Relaxed structures: Li(110) on HfC(110) (rock salt structure)

The metal film is strained to fit the substrate, and the learned potential PET-MAD placed it. DFT then relaxed the substrate's upper half and the film's two nearest planes, with the rest of the film rigid.

The strained film alone (44 Li atoms), relaxed in r2SCAN+rVV10:
44
Lattice="3.2741 4.6302 0 -13.0963 9.2605 0 0 0 27.5441" pbc="T T F"
Li -5.657 6.963 13.098
Li -10.884 7.795 13.37
Li 1.499 3.519 14.525
Li -1.162 6.572 14.548
Li -6.449 9.694 14.519
Li -1.557 3.015 14.635
Li -3.553 8.804 14.704
Li -9.447 10.327 14.736
Li -8.103 7.384 14.763
Li -3.959 5.228 14.868
Li -12.488 9.864 14.925
Li -7.549 11.988 16.506
Li -5.469 7.52 16.625
Li 0.097 5.138 16.943
Li -2.986 3.543 17.141
Li -0.303 2.182 17.164
Li -2.615 6.499 17.202
Li -5.055 10.472 17.226
Li -10.303 12.943 17.169
Li -5.629 4.733 17.28
Li -8.009 9.061 17.252
Li -10.758 10.162 17.274
Li -1.832 1.501 19.608
Li 1.144 3.185 19.608
Li -1.535 4.448 19.608
Li -4.214 5.71 19.608
Li -6.892 6.973 19.608
Li -1.237 7.394 19.608
Li -9.571 8.236 19.608
Li -3.916 8.657 19.608
Li -12.25 9.499 19.608
Li -6.595 9.92 19.608
Li -9.274 11.182 19.608
Li -0.344 2.343 22.065
Li -3.023 3.606 22.065
Li 2.632 4.027 22.065
Li -5.702 4.869 22.065
Li -0.047 5.29 22.065
Li -8.38 6.131 22.065
Li -2.725 6.552 22.065
Li -5.404 7.815 22.065
Li -8.083 9.078 22.065
Li -10.762 10.341 22.065
Li -7.785 12.024 22.065

The substrate's slab alone (30 C and 30 Hf atoms), relaxed in r2SCAN+rVV10:
60
Lattice="3.2741 4.6302 0 -13.0963 9.2605 0 0 0 27.5441" pbc="T T F"
C -3.274 2.315 5.5
C 0 2.315 5.5
C -9.822 6.945 5.5
C -6.548 6.945 5.5
C -3.274 6.945 5.5
C -9.822 11.575 5.5
Hf 0 0.001 5.58
Hf -6.548 4.631 5.58
Hf -3.274 4.631 5.58
Hf 0 4.631 5.58
Hf -9.822 9.261 5.58
Hf -6.548 9.261 5.58
C -4.911 4.631 7.022
C -1.637 4.631 7.022
C 1.637 4.631 7.022
C -11.46 9.261 7.022
C -8.186 9.261 7.022
C -4.911 9.261 7.022
Hf -1.637 2.316 7.056
Hf 1.637 2.316 7.056
Hf -8.185 6.946 7.056
Hf -4.911 6.946 7.056
Hf -1.637 6.946 7.056
Hf -8.185 11.576 7.056
Hf 0 0 8.716
C -3.274 2.315 8.716
C 0 2.315 8.716
Hf -6.548 4.63 8.716
Hf -3.274 4.63 8.716
Hf 0 4.63 8.716
C -9.822 6.945 8.716
C -6.548 6.945 8.716
C -3.274 6.945 8.716
Hf -9.822 9.261 8.716
Hf -6.548 9.261 8.716
C -9.822 11.576 8.716
Hf -1.637 2.316 10.376
Hf 1.637 2.316 10.376
C -4.911 4.631 10.41
C -1.637 4.631 10.41
C 1.637 4.631 10.41
Hf -8.186 6.946 10.376
Hf -4.911 6.946 10.376
Hf -1.637 6.946 10.376
C -11.459 9.262 10.41
C -8.185 9.262 10.41
C -4.911 9.262 10.41
Hf -8.186 11.576 10.376
Hf 0 0.001 11.852
C -3.274 2.315 11.931
C 0 2.315 11.931
Hf -6.548 4.631 11.852
Hf -3.274 4.631 11.852
Hf 0 4.631 11.852
C -9.822 6.945 11.931
C -6.548 6.945 11.931
C -3.274 6.945 11.931
Hf -9.822 9.262 11.852
Hf -6.548 9.262 11.852
C -9.822 11.575 11.931

The strained film alone (44 Li atoms), relaxed in r2SCAN+rVV10:
44
Lattice="3.2741 4.6302 0 -13.0963 9.2605 0 0 0 27.5441" pbc="T T F"
Li 0.858 3.035 14.204
Li -1.821 4.298 14.204
Li -4.499 5.561 14.204
Li 1.156 5.982 14.204
Li -7.178 6.824 14.204
Li -1.523 7.245 14.204
Li -9.857 8.087 14.204
Li -4.202 8.508 14.204
Li -12.536 9.349 14.204
Li -6.88 9.77 14.204
Li -9.559 11.033 14.204
Li -0.628 2.191 16.606
Li -3.306 3.454 16.606
Li 2.349 3.875 16.606
Li -5.985 4.716 16.606
Li -0.33 5.137 16.606
Li -3.009 6.4 16.606
Li -5.688 7.663 16.606
Li -8.366 8.926 16.606
Li -11.045 10.189 16.606
Li -5.39 10.61 16.606
Li -8.069 11.872 16.606
Li 0.859 3.035 19.063
Li -1.819 4.298 19.063
Li -4.498 5.561 19.063
Li 1.157 5.982 19.063
Li -7.177 6.823 19.063
Li -1.522 7.244 19.063
Li -9.856 8.086 19.063
Li -4.201 8.507 19.063
Li -12.535 9.349 19.063
Li -6.879 9.77 19.063
Li -9.558 11.033 19.063
Li -0.629 2.193 21.52
Li -3.308 3.456 21.52
Li 2.348 3.877 21.52
Li -5.986 4.719 21.52
Li -0.331 5.14 21.52
Li -3.01 6.402 21.52
Li -5.689 7.665 21.52
Li -8.367 8.928 21.52
Li -11.046 10.191 21.52
Li -5.391 10.612 21.52
Li -8.07 11.874 21.52
